Relaxed structures: P213 ZrOS(110) on F-43m ScAuSn(110)

2 cells of ZrOS(110) on 3 of ScAuSn(110), with [1-10] along [1-1-2]; the film is strained by −2.1% and −2.1% in the plane and +2.3% along its normal. The learned potential PET-MAD placed the film on the substrate, for up to three pairs of terminations. DFT then relaxed up to 6 Å on each side of the interface, with the rest of the substrate held and the rest of the film rigid, and the same atoms of each slab alone.

The interface (30 Au, 40 O, 40 S, 30 Sc, 30 Sn and 40 Zr atoms), relaxed in r2SCAN+rVV10:
210
Lattice="4.5607 6.4499 0 -9.1215 6.4499 0 0 0 56" pbc="T T F"
Sn -6.846 6.58 6.714
Sn -2.285 6.579 6.714
Sn 2.275 6.58 6.714
Sc -2.281 3.28 7.044
Sc 2.279 3.28 7.044
Au -4.562 4.958 6.994
Au -0.001 4.958 6.994
Sc -2.281 9.73 7.044
Au -4.562 11.408 6.994
Sc 0.002 0.005 9.21
Sn -0.001 3.204 9.221
Sc -4.559 6.455 9.21
Sc 0.002 6.455 9.21
Au -6.84 8.026 9.237
Au -2.279 8.026 9.237
Au 2.281 8.026 9.237
Sn -4.562 9.654 9.221
Sn -0.001 9.654 9.221
Sc -2.28 3.225 11.508
Sc 2.28 3.225 11.508
Au -4.561 4.837 11.508
Au 0 4.837 11.508
Sn -6.841 6.45 11.508
Sn -2.28 6.45 11.508
Sn 2.28 6.45 11.508
Sc -2.28 9.675 11.508
Au -4.561 11.287 11.508
Sc 0 0 13.789
Au -2.28 1.613 13.789
Sn -4.561 3.225 13.789
Sn 0 3.225 13.789
Sc -4.561 6.45 13.789
Sc 0 6.45 13.789
Au -6.841 8.062 13.789
Au -2.28 8.062 13.789
Sn -4.561 9.675 13.789
Sc -2.28 3.225 16.069
Sc 2.28 3.225 16.069
Au -4.561 4.837 16.069
Au 0 4.837 16.069
Sn -6.841 6.45 16.069
Sn -2.28 6.45 16.069
Sn 2.28 6.45 16.069
Sc -2.28 9.675 16.069
Au -4.561 11.287 16.069
Sc 0 0 18.349
Au -2.28 1.613 18.349
Sn -4.561 3.225 18.349
Sn 0 3.225 18.349
Sc -4.561 6.45 18.349
Sc 0 6.45 18.349
Au -6.841 8.062 18.349
Au -2.28 8.062 18.349
Sn -4.561 9.675 18.349
Sc -2.28 3.225 20.63
Sc 2.28 3.225 20.63
Au -4.561 4.837 20.63
Au 0 4.837 20.63
Sn -6.841 6.45 20.63
Sn -2.28 6.45 20.63
Sn 2.28 6.45 20.63
Sc -2.28 9.675 20.63
Au -4.561 11.287 20.63
Sc 0 0 22.91
Au -2.28 1.612 22.91
Sn -4.561 3.225 22.91
Sn 0 3.225 22.91
Sc -4.561 6.45 22.91
Sc 0 6.45 22.91
Au -6.841 8.062 22.91
Au -2.28 8.062 22.91
Sn -4.561 9.675 22.91
Au -4.563 4.865 25.111
Sc -2.356 3.242 25.177
Au 0.017 4.866 25.247
Sn -6.9 6.433 25.151
Sn -2.227 6.458 25.233
Sc -6.803 9.665 25.162
Sc -2.297 9.717 25.162
Au -4.562 11.29 25.168
Sn 2.321 6.458 25.278
Sn -0.006 2.808 27.055
Sc -4.585 6.604 27.252
Au -2.258 8.238 27.379
Sn -4.842 9.699 27.441
Au -2.432 1.742 27.482
Sn -4.622 3.442 27.509
Au -6.967 7.781 27.574
Sc 0.106 6.322 27.881
Sc -3.012 11.697 28.237
S 1.191 4.162 29.166
S -3.362 6.955 29.414
O -0.53 6.33 29.847
S 2.461 7.153 29.801
Zr 0.257 1.64 29.858
Zr -4.457 4.779 30.244
O -5.319 9.289 30.161
S -2.276 10.308 30.187
O -8.524 6.034 30.255
Zr -5.691 11.182 30.454
Zr -1.196 8.041 30.668
O 0.485 9.278 30.737
O -0.802 3.017 31.071
Zr 0.005 4.905 31.315
O -5.476 6.173 31.315
Zr -4.68 8.065 31.505
Zr -2.535 2.481 32.046
O 1.937 4.907 31.964
S -7.343 8.267 32.043
S -2.611 5.063 32.065
Zr -7.301 5.71 32.081
O -2.667 8.097 32.092
S 0.063 7.171 32.727
S -4.557 10.455 32.738
S 3.467 7.164 33.365
S -1.113 10.422 33.4
S -0.026 3.963 34.03
Zr 2.374 4.813 34.017
O -2.914 2.915 34.08
O -7.488 6.16 34.112
S -4.589 7.188 34.121
Zr -2.159 8.041 34.078
Zr 1.082 1.606 34.679
Zr -3.474 4.811 34.68
O -1.926 6.164 34.865
O -6.486 9.389 34.865
O 1.476 6.133 35.369
O -3.085 9.358 35.369
Zr 2.22 8.045 35.56
Zr -2.34 11.27 35.56
O -0.37 1.713 36.143
O -4.931 4.938 36.143
Zr -0.38 5.728 36.181
S -0.38 8.291 36.163
Zr -4.94 8.953 36.181
S -4.941 11.516 36.163
S -2.272 3.962 36.822
S -6.833 7.187 36.822
S 1.153 3.971 37.533
S -3.408 7.196 37.533
Zr 0.124 1.597 38.177
Zr -4.437 4.822 38.177
O -0.654 6.15 38.215
S 2.267 7.194 38.193
O -5.215 9.375 38.215
S -2.294 10.419 38.193
Zr 3.36 4.823 38.798
Zr -1.201 8.048 38.798
O 0.355 9.389 38.992
O -4.206 12.614 38.992
O -0.805 2.908 39.496
O -5.365 6.133 39.496
Zr -0.06 4.82 39.688
Zr -4.621 8.045 39.688
Zr -2.66 2.503 40.309
O 1.911 4.938 40.271
S -2.66 5.066 40.291
Zr -7.221 5.728 40.309
O -2.65 8.163 40.271
S -7.221 8.291 40.291
S 0.008 7.187 40.95
S -4.553 10.412 40.95
S 3.434 7.196 41.661
S -1.127 10.421 41.661
O -2.934 2.925 42.343
S -0.014 3.969 42.321
Zr 2.404 4.822 42.305
O -7.495 6.15 42.343
S -4.574 7.194 42.321
Zr -2.157 8.047 42.305
Zr 1.079 1.598 42.925
Zr -3.481 4.823 42.925
O -1.926 6.164 43.12
O -6.486 9.389 43.12
O 1.476 6.133 43.624
O -3.085 9.358 43.624
Zr 2.22 8.045 43.816
Zr -2.34 11.27 43.816
O -0.36 1.728 44.39
O -4.921 4.953 44.39
S -0.381 8.298 44.418
S -4.942 11.523 44.418
Zr -0.38 5.763 44.452
Zr -4.941 8.988 44.452
S -2.245 3.958 45.123
S -6.806 7.183 45.123
S 1.155 3.965 45.77
S -3.406 7.19 45.77
Zr 0.156 1.635 46.404
Zr -4.405 4.86 46.404
S 2.285 7.208 46.389
S -2.276 10.433 46.389
O -0.644 6.155 46.513
O -5.205 9.38 46.513
Zr 3.292 4.79 47.188
Zr -1.268 8.015 47.188
O 0.283 9.436 47.211
O -4.278 12.661 47.211
O -0.635 2.76 47.925
Zr -0.033 4.811 47.931
O -5.195 5.985 47.925
Zr -4.593 8.035 47.931
Zr -2.687 2.469 48.286
Zr -7.248 5.694 48.286
O 1.834 4.843 48.494
O -2.727 8.068 48.494
S -2.497 4.842 48.872
S -7.057 8.067 48.872
S 0.23 7.314 49.283
S -4.331 10.539 49.283

The strained slab of P213 ZrOS(110) alone (40 O, 40 S and 40 Zr atoms), relaxed in r2SCAN+rVV10:
120
Lattice="4.5607 6.4499 0 -9.1215 6.4499 0 0 0 33.6" pbc="T T F"
S 1.044 3.759 6.783
S -3.517 6.984 6.783
S 2.451 7.157 7.148
S -2.111 10.382 7.151
O -0.655 6.301 7.556
O -5.215 9.526 7.556
Zr 0.053 1.693 7.75
Zr -4.508 4.918 7.75
Zr 3.295 4.847 8.1
Zr -1.265 8.072 8.101
O 0.455 9.335 8.149
O -4.106 12.56 8.149
O -0.952 2.999 8.843
O -5.512 6.224 8.844
Zr -0.128 4.942 8.852
Zr -4.689 8.167 8.852
O 1.836 4.993 9.528
O -2.724 8.218 9.529
Zr -2.767 2.52 9.651
S -2.741 5.104 9.652
Zr -7.327 5.745 9.65
S -7.302 8.329 9.652
S -0.058 7.235 10.28
S -4.619 10.46 10.28
S 3.377 7.223 10.924
S -1.184 10.448 10.924
S -0.089 4.015 11.62
Zr 2.306 4.86 11.579
S -4.65 7.24 11.621
Zr -2.254 8.085 11.58
O -3.014 2.967 11.664
O -7.574 6.191 11.664
Zr 1.016 1.655 12.243
Zr -3.545 4.88 12.243
O -1.996 6.209 12.419
O -6.556 9.434 12.419
O 1.406 6.178 12.923
O -3.155 9.403 12.923
Zr 2.15 8.09 13.114
Zr -2.41 11.315 13.114
O -0.44 1.758 13.697
O -5.001 4.983 13.697
Zr -0.45 5.773 13.736
S -0.45 8.336 13.717
Zr -5.01 8.998 13.736
S -5.011 11.561 13.717
S -2.343 4.007 14.377
S -6.903 7.232 14.377
S 1.083 4.016 15.088
S -3.478 7.241 15.088
Zr 0.053 1.642 15.731
Zr -4.507 4.867 15.731
S 2.196 7.239 15.747
S -2.364 10.464 15.747
O -0.724 6.195 15.769
O -5.285 9.42 15.769
Zr 3.29 4.868 16.352
Zr -1.271 8.093 16.352
O 0.285 9.434 16.547
O -4.276 12.659 16.547
O -0.875 2.953 17.051
O -5.436 6.178 17.051
Zr -0.13 4.865 17.242
Zr -4.691 8.09 17.242
O 1.841 4.983 17.825
S -2.731 5.112 17.845
O -2.72 8.208 17.825
S -7.291 8.336 17.845
Zr -2.73 2.548 17.863
Zr -7.291 5.773 17.863
S -0.062 7.232 18.504
S -4.623 10.457 18.504
S 3.363 7.241 19.216
S -1.197 10.466 19.216
O -3.005 2.97 19.897
S -0.084 4.014 19.875
Zr 2.334 4.867 19.859
O -7.565 6.195 19.897
S -4.645 7.239 19.875
Zr -2.227 8.092 19.859
Zr 1.009 1.643 20.48
Zr -3.551 4.868 20.48
O -1.996 6.209 20.675
O -6.556 9.434 20.675
O 1.406 6.178 21.179
O -3.155 9.403 21.179
Zr 2.15 8.09 21.37
Zr -2.41 11.315 21.37
O -0.431 1.773 21.944
O -4.991 4.998 21.944
Zr -0.451 5.808 22.006
S -0.451 8.343 21.972
Zr -5.011 9.033 22.006
S -5.012 11.568 21.972
S -2.315 4.003 22.677
S -6.876 7.228 22.677
S 1.084 4.01 23.324
S -3.476 7.235 23.324
S 2.214 7.253 23.943
S -2.346 10.478 23.943
Zr 0.086 1.68 23.958
Zr -4.475 4.905 23.958
O -0.714 6.2 24.067
O -5.275 9.425 24.067
Zr 3.222 4.835 24.742
Zr -1.339 8.06 24.742
O 0.212 9.481 24.765
O -4.348 12.706 24.765
O -0.705 2.805 25.479
Zr -0.103 4.856 25.485
O -5.266 6.03 25.479
Zr -4.663 8.08 25.485
Zr -2.757 2.514 25.84
Zr -7.318 5.739 25.84
O 1.764 4.888 26.048
O -2.797 8.113 26.048
S -2.567 4.887 26.426
S -7.127 8.112 26.426
S 0.16 7.359 26.837
S -4.401 10.584 26.837
